Triclinic V9Se8 from first principles

The starting structure is a guess, made by putting other elements into another crystal's structure, and relaxing or resizing it with learned potentials.

Our DFT code relaxed the cell in r2SCAN, with our DFT code's soft PAW datasets, plane waves to 500 eV, Gaussian smearing of 0.1 eV. A copy was also relaxed with the hybrid HSE06 (our DFT code) and PBEsol (our DFT code).

Computing times, on virtual CPUs of a shared AMD EPYC server
Method | k-points | One run
r2SCAN (our DFT code) | 5×5×5 | 2.9 min on 2 CPUs
r2SCAN (VASP) | 5×5×5 | not given
PBEsol (our DFT code) | 5×5×5 | 94 s on 2 CPUs
OFR2 (VASP) | 5×5×5 | not given
r2SCAN+SOC (our DFT code) | 5×5×5 | 2.8 min on 8 CPUs
HSE06 (our DFT code) | 5×5×5 | 2.6 min on 12 CPUs
PBEsol+DMFT (w2dynamics) | 6×6×6 | not given
One run is the wall time to compute the 17-atom cell from scratch, at fixed geometry with those k-points, plus any analysis of its bands, orbitals and charges, which differs between methods. DMFT's k-points and times are for primitive cells, which can have fewer atoms, and one run covers its bands and all the iterations of its loop.

HSE06 tends to make a metal's bands too wide and its moments too large, so a GGA is often nearer to measurement. The density of states is a broadened average over interpolated bands, and can be 20% or more from the value at the Fermi level itself. The k-mesh alone can make changes of about 3% in the density of states, so its trend here is hardly resolved.

The crystal is triclinic (P1). Its primitive cell in extended XYZ format, in Å:
17
Lattice="0.212 -6.6962 0.0237 6.7579 0.0116 0.0428 1.6988 -1.6326 6.3755" pbc="T T T"
V 8.52 -8.274 6.406
V 7.584 -0.843 3.378
V 4.029 -2.918 5.508
V 3.167 -1.96 2.255
V 1.688 -4.282 0.277
V 4.875 -6.369 2.348
V 5.86 -7.185 5.829
V 3.366 -7.38 4.546
V 2.536 -6.512 1.227
Se 5.327 -1.815 3.622
Se 4.5 -1.141 0.301
Se 1.892 -2.94 4.213
Se 0.927 -2.033 1.068
Se 4.738 -5.261 4.648
Se 3.84 -4.334 1.555
Se 8.04 -6.075 5.363
Se 7.197 -5.397 2.182

Formation energy (eV/atom): r2SCAN gives −0.769, HSE06 gives −0.804, PBEsol gives −0.728
Volume per atom (Å³): r2SCAN gives 16.93, HSE06 gives 16.88, PBEsol gives 16.15
Density of states within 0.4 eV of E_F (states/eV per atom): r2SCAN gives 0.61, HSE06 gives 0.32, PBEsol gives 0.64

It has no band gap in r2SCAN, and the states at the Fermi level are mainly V d. It has none in HSE06 either. Dynamical mean-field theory (PBEsol+DMFT in w2dynamics; U = 4.9 eV and J = 0.64 eV on V d; a static U of 3 eV on Se p) describes the paramagnet at 600 K. Such results depend on U and J, and some true Mott insulators stay metals. The paramagnet is a Fermi liquid. It has a mass enhancement of 1.5 and no large unscreened d moment.

At 0 K, the machine-learned potential PET-OMAD-S finds no imaginary vibration at the zone centre.